Relaxed structures: P-6m2 NbN(10-11) on Pnma Pt3Ge2(001)

8 cells of NbN(10-11) on 1 of Pt3Ge2(001), with [10-1-2] along [010]; the film is strained by +4.2% and −1.5% in the plane and −0.5% along its normal. The learned potential PET-MAD placed the film on the substrate, for up to three pairs of terminations. DFT then relaxed up to 6 Å on each side of the interface, with the rest of the substrate held and the rest of the film rigid, and the same atoms of each slab alone.

The interface (32 Ge, 56 N, 56 Nb and 48 Pt atoms), relaxed in r2SCAN+rVV10:
192
Lattice="7.5684 0 0 0 12.2836 0 0 0 40.96" pbc="T T F"
Ge 3.711 9.257 6.79
Pt 5.719 9.594 8.212
Ge 3.654 3.029 8.42
Pt 4.182 7.293 8.408
Pt 1.859 8.842 8.362
Ge 1.828 6.392 8.476
Pt 7.119 7.311 8.502
Pt 3.398 11.146 8.481
Ge 5.746 12.048 8.508
Pt 0.437 11.117 8.581
Pt 3.335 5.029 9.904
Ge 1.881 0.149 10.048
Pt 4.246 1.113 9.972
Pt 5.679 3.5 9.97
Pt 0.48 4.994 10.007
Ge 5.692 6 9.979
Ge 3.894 9.206 10.046
Pt 7.089 1.144 10.069
Ge 7.457 9.206 10.076
Pt 1.892 2.641 10.195
Pt 1.894 8.754 11.609
Ge 3.929 3.109 11.744
Ge 7.438 3.118 11.732
Pt 4.23 7.226 11.736
Ge 1.886 6.193 11.754
Pt 7.111 7.239 11.792
Pt 0.458 11.163 11.811
Pt 3.347 11.169 11.761
Ge 5.688 12.175 11.799
Pt 5.673 9.631 11.882
Pt 1.892 2.667 13.253
Ge 1.892 0.116 13.454
Pt 4.225 1.121 13.469
Pt 7.128 1.121 13.469
Pt 0.449 5.053 13.498
Pt 3.336 5.053 13.498
Ge 5.676 6.065 13.496
Ge 0.196 9.159 13.482
Ge 3.589 9.159 13.482
Pt 5.676 3.502 13.675
Pt 5.676 9.644 15.003
Ge 0.196 3.018 15.196
Ge 3.589 3.018 15.196
Ge 1.892 6.258 15.224
Pt 4.225 7.263 15.209
Pt 7.128 7.263 15.209
Pt 0.449 11.195 15.18
Pt 3.336 11.195 15.18
Ge 5.676 12.206 15.182
Pt 1.892 8.809 15.425
Pt 5.636 3.474 16.773
Ge 1.947 0.066 16.918
Pt 7.129 1.095 16.939
Pt 3.308 5.022 16.922
Pt 0.409 5.087 16.915
Ge 5.628 6.002 16.89
Ge 3.975 9.255 16.897
Ge 7.407 9.267 16.868
Pt 4.251 1.079 16.955
Pt 1.867 2.603 17.103
Pt 1.918 8.775 18.428
Ge 7.472 3.226 18.546
Pt 4.256 7.337 18.547
Pt 7.085 7.379 18.513
Pt 0.509 11.128 18.515
Ge 5.76 11.933 18.485
Ge 1.901 6.328 18.628
Pt 3.511 11.016 18.58
Ge 3.769 3.058 18.657
Pt 4.361 1.026 20.168
Pt 1.685 2.283 20.211
Pt 3.048 4.863 20.234
Ge 0.076 9.085 20.182
Pt 5.082 9.345 20.214
Pt 5.53 3.723 20.288
Pt 0.358 5.214 20.279
Ge 2.099 12.045 20.317
Ge 5.595 6.345 20.356
Ge 6.828 1.747 20.815
Pt 6.595 11.526 20.838
Nb 4.49 2.246 22.546
Nb 0.866 3.745 22.502
Nb 4.606 5.265 22.548
Nb 0.785 6.803 22.506
Nb 4.635 8.269 22.483
Nb 4.456 11.368 22.501
Nb 0.917 0.624 22.583
Nb 0.836 9.931 22.559
N 6.734 2.147 22.906
N 2.927 6.811 22.932
N 2.957 3.726 23.03
N 6.751 8.302 22.994
N 2.949 9.866 22.969
N 6.757 11.397 22.984
N 2.98 0.655 23.076
N 6.754 5.259 23.051
Nb 6.227 0.643 24.417
Nb 6.253 3.728 24.428
Nb 2.459 5.272 24.432
Nb 6.252 6.787 24.45
Nb 2.468 8.323 24.417
Nb 6.231 9.844 24.417
Nb 2.464 2.193 24.479
Nb 2.462 11.395 24.481
N 4.624 11.387 24.74
N 0.833 0.648 24.786
N 4.625 2.185 24.776
N 0.84 3.724 24.761
N 4.628 5.258 24.781
N 0.845 6.79 24.75
N 4.618 8.325 24.764
N 0.835 9.85 24.769
Nb 0.324 2.184 26.345
Nb 0.336 5.253 26.348
Nb 4.116 6.794 26.347
Nb 0.335 8.327 26.343
Nb 4.119 9.853 26.345
Nb 0.321 11.392 26.347
Nb 4.121 0.648 26.351
Nb 4.122 3.724 26.351
N 6.29 0.645 26.661
N 2.502 2.186 26.68
N 6.29 3.722 26.664
N 2.505 5.256 26.667
N 6.289 6.791 26.67
N 2.505 8.325 26.662
N 6.289 9.855 26.659
N 2.5 11.393 26.681
Nb 1.986 0.647 28.239
Nb 5.77 2.183 28.239
Nb 1.986 3.718 28.239
Nb 5.77 5.254 28.239
Nb 1.986 6.789 28.239
Nb 5.77 8.325 28.239
Nb 1.986 9.86 28.239
Nb 5.77 11.396 28.239
N 4.165 0.648 28.562
N 0.381 2.183 28.562
N 4.165 3.719 28.562
N 0.381 5.254 28.562
N 4.165 6.79 28.562
N 0.381 8.325 28.562
N 4.165 9.86 28.562
N 0.381 11.396 28.562
Nb 7.428 0.647 30.135
Nb 3.644 2.183 30.135
Nb 7.428 3.718 30.135
Nb 3.644 5.254 30.135
Nb 7.428 6.789 30.135
Nb 3.644 8.325 30.135
Nb 7.428 9.86 30.135
Nb 3.644 11.396 30.135
N 2.042 0.649 30.453
N 5.826 2.184 30.453
N 2.042 3.72 30.453
N 5.826 5.255 30.453
N 2.042 6.79 30.453
N 5.826 8.326 30.453
N 2.042 9.861 30.453
N 5.826 11.397 30.453
Nb 5.316 0.649 32.054
Nb 1.532 2.184 32.054
Nb 5.316 3.72 32.054
Nb 1.532 5.255 32.054
Nb 5.316 6.791 32.054
Nb 1.532 8.326 32.054
Nb 5.316 9.862 32.054
Nb 1.532 11.397 32.054
N 7.48 0.648 32.36
N 3.696 2.184 32.36
N 7.48 3.719 32.36
N 3.696 5.255 32.36
N 7.48 6.79 32.36
N 3.696 8.325 32.36
N 7.48 9.861 32.36
N 3.696 11.396 32.36
Nb 3.111 0.652 33.92
Nb 6.896 2.187 33.92
Nb 3.111 3.723 33.92
Nb 6.896 5.258 33.92
Nb 3.111 6.793 33.92
Nb 6.896 8.329 33.92
Nb 3.111 9.864 33.92
Nb 6.896 11.4 33.92
N 5.476 0.649 34.177
N 1.692 2.185 34.177
N 5.476 3.72 34.177
N 1.692 5.256 34.177
N 5.476 6.791 34.177
N 1.692 8.327 34.177
N 5.476 9.862 34.177
N 1.692 11.398 34.177

The strained slab of P-6m2 NbN(10-11) alone (56 N and 56 Nb atoms), relaxed in r2SCAN+rVV10:
112
Lattice="7.5684 0 0 0 12.2836 0 0 0 25.6" pbc="T T F"
Nb 0.85 0.632 7
Nb 4.634 2.168 7
Nb 0.849 3.703 7
Nb 4.634 5.238 7
Nb 0.85 6.774 7
Nb 4.634 8.309 7
Nb 0.85 9.845 7
Nb 4.634 11.38 7
N 2.95 0.632 7.334
N 6.734 2.168 7.334
N 2.95 3.703 7.334
N 6.734 5.238 7.334
N 2.95 6.774 7.334
N 6.734 8.309 7.334
N 2.95 9.845 7.334
N 6.734 11.38 7.334
Nb 6.255 0.632 8.842
Nb 2.471 2.168 8.842
Nb 6.256 3.703 8.842
Nb 2.471 5.238 8.842
Nb 6.255 6.774 8.842
Nb 2.471 8.309 8.842
Nb 6.256 9.845 8.842
Nb 2.471 11.38 8.842
N 0.848 0.632 9.16
N 4.633 2.168 9.16
N 0.849 3.703 9.16
N 4.633 5.238 9.16
N 0.848 6.774 9.16
N 4.633 8.309 9.16
N 0.849 9.845 9.16
N 4.633 11.38 9.16
Nb 4.129 0.632 10.75
Nb 0.345 2.168 10.75
Nb 4.129 3.703 10.75
Nb 0.345 5.239 10.75
Nb 4.129 6.774 10.75
Nb 0.345 8.309 10.75
Nb 4.129 9.845 10.75
Nb 0.345 11.38 10.75
N 6.298 0.632 11.072
N 2.514 2.168 11.072
N 6.298 3.703 11.072
N 2.514 5.239 11.072
N 6.298 6.774 11.072
N 2.514 8.309 11.072
N 6.298 9.845 11.072
N 2.514 11.38 11.072
Nb 1.992 0.632 12.641
Nb 5.777 2.167 12.641
Nb 1.992 3.703 12.641
Nb 5.777 5.238 12.641
Nb 1.992 6.774 12.641
Nb 5.777 8.309 12.641
Nb 1.992 9.845 12.641
Nb 5.777 11.38 12.641
N 4.172 0.632 12.964
N 0.387 2.168 12.964
N 4.172 3.703 12.964
N 0.387 5.239 12.964
N 4.172 6.774 12.964
N 0.387 8.309 12.964
N 4.172 9.845 12.964
N 0.387 11.38 12.964
Nb 7.435 0.632 14.537
Nb 3.651 2.167 14.537
Nb 7.435 3.703 14.537
Nb 3.651 5.238 14.537
Nb 7.435 6.774 14.537
Nb 3.651 8.309 14.537
Nb 7.435 9.845 14.537
Nb 3.651 11.38 14.537
N 2.049 0.633 14.855
N 5.833 2.168 14.855
N 2.049 3.704 14.855
N 5.833 5.239 14.855
N 2.049 6.775 14.855
N 5.833 8.31 14.855
N 2.049 9.846 14.855
N 5.833 11.381 14.855
Nb 5.323 0.633 16.455
Nb 1.539 2.169 16.455
Nb 5.323 3.704 16.455
Nb 1.539 5.24 16.455
Nb 5.323 6.775 16.455
Nb 1.539 8.311 16.455
Nb 5.323 9.846 16.455
Nb 1.539 11.382 16.455
N 7.487 0.633 16.762
N 3.703 2.168 16.762
N 7.487 3.704 16.762
N 3.703 5.239 16.762
N 7.487 6.774 16.762
N 3.703 8.31 16.762
N 7.487 9.845 16.762
N 3.703 11.381 16.762
Nb 3.118 0.636 18.322
Nb 6.902 2.171 18.322
Nb 3.118 3.707 18.322
Nb 6.902 5.242 18.322
Nb 3.118 6.778 18.322
Nb 6.902 8.313 18.322
Nb 3.118 9.849 18.322
Nb 6.902 11.384 18.322
N 5.483 0.634 18.579
N 1.698 2.169 18.579
N 5.483 3.705 18.579
N 1.698 5.24 18.579
N 5.483 6.776 18.579
N 1.698 8.311 18.579
N 5.483 9.847 18.579
N 1.698 11.382 18.579

The interface (32 Ge, 56 N, 56 Nb and 48 Pt atoms), relaxed in r2SCAN+rVV10:
192
Lattice="7.5684 0 0 0 12.2836 0 0 0 40.96" pbc="T T F"
Ge 0.092 9.242 6.755
Ge 3.7 9.252 6.753
Pt 5.679 9.644 8.183
Ge 1.889 6.27 8.283
Ge 5.675 12.196 8.336
Pt 4.211 7.31 8.428
Pt 7.149 7.307 8.426
Pt 1.897 8.779 8.382
Pt 0.41 11.128 8.503
Pt 3.376 11.127 8.503
Pt 0.486 5.011 9.933
Pt 3.3 5.011 9.929
Ge 5.676 5.959 9.91
Ge 1.893 0.221 9.96
Pt 4.261 1.144 10.017
Pt 7.094 1.151 10.015
Pt 5.675 3.49 10.011
Ge 3.914 9.215 10.082
Ge 7.442 9.217 10.08
Pt 1.896 2.686 10.213
Pt 1.892 8.727 11.559
Ge 3.904 3.128 11.663
Ge 7.454 3.13 11.66
Ge 1.893 6.174 11.706
Pt 4.25 7.232 11.733
Pt 7.102 7.234 11.73
Pt 0.468 11.175 11.738
Pt 3.319 11.167 11.743
Ge 5.677 12.201 11.733
Pt 5.676 9.665 11.886
Pt 1.892 2.667 13.213
Ge 1.892 0.116 13.414
Pt 4.225 1.121 13.429
Pt 7.128 1.121 13.429
Ge 0.196 9.159 13.442
Ge 3.589 9.159 13.442
Pt 0.449 5.053 13.458
Pt 3.336 5.053 13.458
Ge 5.676 6.065 13.456
Pt 5.676 3.502 13.635
Pt 5.676 9.644 14.963
Pt 0.449 11.195 15.14
Pt 3.336 11.195 15.14
Ge 5.676 12.206 15.142
Ge 0.196 3.018 15.156
Ge 3.589 3.018 15.156
Ge 1.892 6.258 15.184
Pt 4.225 7.263 15.169
Pt 7.128 7.263 15.169
Pt 1.892 8.809 15.385
Pt 5.697 3.583 16.596
Ge 1.914 0.171 16.776
Pt 7.086 1.153 16.828
Pt 3.378 5.105 16.817
Pt 4.277 1.165 16.861
Ge 4.001 9.019 16.948
Pt 0.499 5.162 17.013
Ge 5.71 6.114 16.963
Ge 7.381 8.995 16.99
Pt 1.898 2.621 17.17
Pt 3.45 11.028 18.14
Pt 0.39 11.051 18.113
Ge 7.394 3.221 18.394
Ge 3.93 3.292 18.421
Pt 1.9 8.765 18.527
Ge 5.708 11.959 18.467
Pt 4.255 7.273 18.729
Pt 7.102 7.283 18.831
Ge 1.925 6.26 18.867
Pt 2.019 0.854 19.491
Ge 1.858 10.635 20.233
Pt 5.676 3.342 20.284
Ge 5.64 6.041 20.349
Pt 5.618 9.204 20.338
Pt 0.538 4.82 20.476
Pt 3.304 4.909 20.48
Pt 4.396 11.825 20.61
Pt 7.131 11.943 20.566
Ge 0.288 2.115 20.678
Ge 3.771 1.921 20.809
Nb 2.017 0.025 22.525
Nb 1.986 6.153 22.539
Nb 5.839 7.763 22.54
Nb 5.851 1.509 22.581
Nb 1.943 3.172 22.574
Nb 5.874 4.695 22.623
Nb 2.068 9.235 22.58
Nb 5.802 10.747 22.597
N 3.644 1.603 23.009
N 3.678 4.676 23.034
N 3.676 7.714 22.986
N 7.512 9.245 23.026
N 7.426 3.128 23.139
N 7.458 6.202 23.07
N 3.67 10.781 23.059
N 7.45 12.281 23.077
Nb 4.154 0.039 24.482
Nb 0.383 1.573 24.495
Nb 4.162 3.124 24.463
Nb 0.377 4.666 24.522
Nb 4.163 6.199 24.464
Nb 0.388 7.728 24.481
Nb 4.165 9.236 24.485
Nb 0.397 10.77 24.478
N 2.006 0.036 24.795
N 5.775 1.566 24.804
N 1.999 3.117 24.809
N 5.782 4.657 24.838
N 2.008 6.187 24.801
N 5.793 7.729 24.812
N 2.017 9.252 24.81
N 5.79 10.772 24.826
Nb 6.289 0.034 26.39
Nb 2.51 1.575 26.385
Nb 6.285 3.109 26.394
Nb 2.512 4.65 26.391
Nb 6.287 6.19 26.396
Nb 2.509 7.717 26.392
Nb 6.293 9.25 26.392
Nb 2.51 10.787 26.392
N 4.12 0.038 26.708
N 0.334 1.573 26.713
N 4.118 3.111 26.706
N 0.335 4.65 26.725
N 4.118 6.186 26.71
N 0.339 7.719 26.715
N 4.12 9.249 26.717
N 0.339 10.787 26.712
Nb 0.853 0.04 28.283
Nb 4.637 1.575 28.283
Nb 0.853 3.111 28.283
Nb 4.637 4.646 28.283
Nb 0.853 6.182 28.283
Nb 4.637 7.717 28.283
Nb 0.853 9.253 28.283
Nb 4.637 10.788 28.283
N 6.242 0.04 28.607
N 2.458 1.576 28.607
N 6.242 3.111 28.607
N 2.458 4.647 28.607
N 6.242 6.182 28.607
N 2.458 7.718 28.607
N 6.242 9.253 28.607
N 2.458 10.788 28.607
Nb 2.979 0.04 30.18
Nb 6.763 1.575 30.18
Nb 2.979 3.111 30.18
Nb 6.763 4.646 30.18
Nb 2.979 6.182 30.18
Nb 6.763 7.717 30.18
Nb 2.979 9.253 30.18
Nb 6.763 10.788 30.18
N 0.796 0.041 30.498
N 4.581 1.577 30.498
N 0.796 3.112 30.498
N 4.581 4.647 30.498
N 0.796 6.183 30.498
N 4.581 7.718 30.498
N 0.796 9.254 30.498
N 4.581 10.789 30.498
Nb 5.091 0.042 32.098
Nb 1.307 1.577 32.098
Nb 5.091 3.112 32.098
Nb 1.307 4.648 32.098
Nb 5.091 6.183 32.098
Nb 1.307 7.719 32.098
Nb 5.091 9.254 32.098
Nb 1.307 10.79 32.098
N 2.927 0.041 32.404
N 6.711 1.576 32.404
N 2.927 3.111 32.404
N 6.711 4.647 32.404
N 2.927 6.182 32.404
N 6.711 7.718 32.404
N 2.927 9.253 32.404
N 6.711 10.789 32.404
Nb 7.296 0.044 33.964
Nb 3.512 1.58 33.964
Nb 7.296 3.115 33.964
Nb 3.512 4.65 33.964
Nb 7.296 6.186 33.964
Nb 3.512 7.721 33.964
Nb 7.296 9.257 33.964
Nb 3.512 10.792 33.964
N 4.931 0.042 34.222
N 1.147 1.577 34.222
N 4.931 3.113 34.222
N 1.147 4.648 34.222
N 4.931 6.184 34.222
N 1.147 7.719 34.222
N 4.931 9.255 34.222
N 1.147 10.79 34.222

The interface (32 Ge, 56 N, 56 Nb and 48 Pt atoms), relaxed in r2SCAN+rVV10:
192
Lattice="7.5684 0 0 0 12.2836 0 0 0 40.96" pbc="T T F"
Ge 0.106 3.059 6.729
Ge 3.685 3.066 6.727
Pt 5.678 3.48 8.126
Ge 5.675 6.035 8.283
Pt 4.197 1.144 8.441
Pt 7.163 1.141 8.44
Pt 1.897 2.645 8.424
Ge 1.895 0.149 8.5
Pt 0.403 4.982 8.455
Pt 3.383 4.98 8.456
Ge 1.893 6.31 9.941
Ge 5.677 12.05 9.915
Pt 4.266 7.272 9.978
Pt 7.09 7.278 9.975
Pt 1.896 8.787 10.003
Pt 0.46 11.13 10.011
Pt 3.326 11.13 10.012
Ge 3.924 3.106 10.067
Ge 7.431 3.107 10.064
Pt 5.677 9.585 10.229
Pt 1.892 2.617 11.548
Ge 1.891 0.09 11.715
Pt 4.249 1.107 11.703
Pt 7.103 1.108 11.702
Pt 0.471 5.049 11.75
Ge 5.678 6.083 11.723
Ge 0.134 9.171 11.677
Ge 3.655 9.171 11.679
Pt 3.317 5.042 11.755
Pt 5.677 3.537 11.864
Pt 5.676 9.644 13.24
Ge 0.196 3.018 13.433
Ge 3.589 3.018 13.433
Pt 4.225 7.263 13.446
Pt 7.128 7.263 13.446
Pt 0.449 11.195 13.417
Pt 3.336 11.195 13.417
Ge 5.676 12.206 13.419
Ge 1.892 6.258 13.461
Pt 1.892 8.809 13.662
Pt 5.676 3.475 14.929
Pt 0.441 5.021 15.146
Pt 3.344 5.021 15.146
Ge 5.676 6.026 15.131
Ge 1.892 0.077 15.172
Pt 4.233 1.089 15.174
Pt 7.12 1.089 15.174
Ge 3.98 9.266 15.159
Ge 7.373 9.266 15.159
Pt 1.892 2.64 15.351
Pt 1.91 8.713 16.574
Pt 7.133 7.212 16.785
Ge 5.7 12.14 16.812
Ge 1.929 6.179 16.919
Pt 4.289 7.166 16.946
Pt 0.494 11.149 16.91
Pt 3.309 11.147 16.872
Ge 4.014 3.347 16.992
Ge 7.364 3.311 16.958
Pt 5.683 9.673 17.156
Pt 4.217 1.224 18.254
Pt 7.17 1.251 18.298
Pt 1.912 2.835 18.294
Ge 0.187 9.017 18.392
Ge 3.587 9.074 18.392
Ge 1.919 0.327 18.556
Pt 0.438 5.136 18.672
Pt 3.355 5.107 18.847
Ge 5.695 6.089 18.854
Pt 5.688 3.575 18.967
Pt 5.753 11.35 19.491
Pt 1.889 8.88 20.335
Ge 5.595 1.504 20.352
Ge 1.819 6.176 20.398
Pt 4.297 7.396 20.509
Pt 7.062 7.389 20.496
Pt 0.581 0.13 20.665
Pt 3.287 0.127 20.667
Ge 4.12 9.998 20.731
Ge 7.365 10.047 20.811
Nb 1.901 1.35 22.645
Nb 5.735 2.927 22.621
Nb 1.964 4.455 22.633
Nb 5.683 6.006 22.568
Nb 1.94 10.621 22.644
Nb 5.709 12.098 22.564
Nb 1.998 7.498 22.681
Nb 5.641 8.958 22.668
N 3.602 2.908 23.018
N 7.384 4.454 23.005
N 7.357 1.372 23.092
N 3.582 5.966 23.123
N 7.366 7.48 23.101
N 7.333 10.545 23.099
N 3.568 12.137 23.112
N 3.545 9.025 23.197
Nb 4.078 1.383 24.513
Nb 0.281 2.92 24.516
Nb 4.078 4.431 24.521
Nb 0.281 5.956 24.513
Nb 0.278 9.03 24.534
Nb 4.064 10.58 24.55
Nb 0.268 12.123 24.533
Nb 4.064 7.486 24.581
N 1.909 4.443 24.835
N 5.694 5.966 24.841
N 5.685 12.124 24.847
N 1.906 1.377 24.854
N 5.697 2.906 24.854
N 1.901 7.501 24.894
N 5.683 9.04 24.888
N 1.894 10.588 24.86
Nb 6.192 1.372 26.436
Nb 2.41 2.905 26.434
Nb 6.195 4.437 26.437
Nb 2.405 5.97 26.447
Nb 6.196 7.507 26.447
Nb 2.404 9.046 26.449
Nb 6.193 10.584 26.441
Nb 2.406 12.124 26.439
N 4.021 1.373 26.754
N 0.24 2.908 26.756
N 4.023 4.437 26.757
N 0.237 5.969 26.758
N 4.02 7.505 26.779
N 0.234 9.045 26.764
N 4.018 10.588 26.766
N 0.237 12.123 26.757
Nb 0.755 1.37 28.332
Nb 4.54 2.905 28.332
Nb 0.755 4.441 28.332
Nb 4.54 5.976 28.332
Nb 0.755 7.512 28.332
Nb 4.54 9.047 28.332
Nb 0.755 10.583 28.332
Nb 4.54 12.118 28.332
N 6.145 1.37 28.656
N 2.361 2.906 28.656
N 6.145 4.441 28.656
N 2.361 5.977 28.656
N 6.145 7.512 28.656
N 2.361 9.047 28.656
N 6.145 10.583 28.656
N 2.361 12.118 28.656
Nb 2.881 1.37 30.229
Nb 6.665 2.905 30.229
Nb 2.881 4.441 30.229
Nb 6.665 5.976 30.229
Nb 2.881 7.512 30.229
Nb 6.665 9.047 30.229
Nb 2.881 10.583 30.229
Nb 6.665 12.118 30.229
N 0.699 1.371 30.547
N 4.483 2.907 30.547
N 0.699 4.442 30.547
N 4.483 5.978 30.547
N 0.699 7.513 30.547
N 4.483 9.048 30.547
N 0.699 10.584 30.547
N 4.483 12.119 30.547
Nb 4.993 1.372 32.147
Nb 1.209 2.907 32.147
Nb 4.993 4.442 32.147
Nb 1.209 5.978 32.147
Nb 4.993 7.513 32.147
Nb 1.209 9.049 32.147
Nb 4.993 10.584 32.147
Nb 1.209 12.12 32.147
N 2.829 1.371 32.453
N 6.613 2.906 32.453
N 2.829 4.442 32.453
N 6.613 5.977 32.453
N 2.829 7.513 32.453
N 6.613 9.048 32.453
N 2.829 10.583 32.453
N 6.613 12.119 32.453
Nb 7.198 1.374 34.013
Nb 3.414 2.91 34.013
Nb 7.198 4.445 34.013
Nb 3.414 5.981 34.013
Nb 7.198 7.516 34.013
Nb 3.414 9.051 34.013
Nb 7.198 10.587 34.013
Nb 3.414 12.122 34.013
N 4.834 1.372 34.271
N 1.049 2.907 34.271
N 4.834 4.443 34.271
N 1.049 5.978 34.271
N 4.834 7.514 34.271
N 1.049 9.049 34.271
N 4.834 10.585 34.271
N 1.049 12.12 34.271
